Relaxed structures: PtNb2Se6

Hydrostatic pressure was applied to PtNb2Se6. The atoms and the lattice relaxed at each pressure.

PtNb2Se6 (C2/m), at 1 GPa, relaxed in r2SCAN+D3(BJ) (VASP):
{"group": "C2/m", "cell": {"a": 12.332, "b": 3.368, "c": 10.323, "beta": 115.83}, "sites": [["Nb", "4i", 0.1789, 0.5, 0.2882], ["Pt", "2a", 0, 0, 0], ["Se", "4i", 0.0035, 0, 0.2396], ["Se", "4i", 0.1582, 0.5, 0.5411], ["Se", "4i", 0.2201, 0, 0.1234]]}

PtNb2Se6 (C2/m), at 1 GPa, relaxed in rev-vdW-DF2 (VASP):
{"group": "C2/m", "cell": {"a": 12.378, "b": 3.349, "c": 10.352, "beta": 116.18}, "sites": [["Nb", "4i", 0.1765, 0.5, 0.2862], ["Pt", "2a", 0, 0, 0], ["Se", "4i", 0.0007, 0, 0.2399], ["Se", "4i", 0.158, 0.5, 0.5406], ["Se", "4i", 0.2222, 0, 0.1236]]}

PtNb2Se6 (C2/m), at 2 GPa, relaxed in r2SCAN+D3(BJ) (VASP):
{"group": "C2/m", "cell": {"a": 12.177, "b": 3.354, "c": 10.246, "beta": 115.35}, "sites": [["Nb", "4i", 0.1791, 0.5, 0.288], ["Pt", "2a", 0, 0, 0], ["Se", "4i", 0.0022, 0, 0.2405], ["Se", "4i", 0.1568, 0.5, 0.5415], ["Se", "4i", 0.2216, 0, 0.1225]]}

PtNb2Se6 (C2/m), at 2 GPa, relaxed in rev-vdW-DF2 (VASP):
{"group": "C2/m", "cell": {"a": 12.223, "b": 3.335, "c": 10.27, "beta": 115.68}, "sites": [["Nb", "4i", 0.1764, 0.5, 0.2859], ["Pt", "2a", 0, 0, 0], ["Se", "4i", 0.0007, 0, 0.7591], ["Se", "4i", 0.1566, 0.5, 0.5411], ["Se", "4i", 0.2237, 0, 0.1226]]}

PtNb2Se6 (C2/m), at 3 GPa, relaxed in r2SCAN+D3(BJ) (VASP):
{"group": "C2/m", "cell": {"a": 12.051, "b": 3.341, "c": 10.181, "beta": 114.97}, "sites": [["Nb", "4i", 0.1791, 0.5, 0.2878], ["Pt", "2a", 0, 0, 0], ["Se", "4i", 0.001, 0, 0.2413], ["Se", "4i", 0.1557, 0.5, 0.5418], ["Se", "4i", 0.2229, 0, 0.1218]]}

PtNb2Se6 (C2/m), at 3 GPa, relaxed in rev-vdW-DF2 (VASP):
{"group": "C2/m", "cell": {"a": 12.1, "b": 3.321, "c": 10.202, "beta": 115.3}, "sites": [["Nb", "4i", 0.1763, 0.5, 0.2857], ["Pt", "2a", 0, 0, 0], ["Se", "4i", 0.002, 0, 0.7583], ["Se", "4i", 0.1555, 0.5, 0.5415], ["Se", "4i", 0.2249, 0, 0.1218]]}
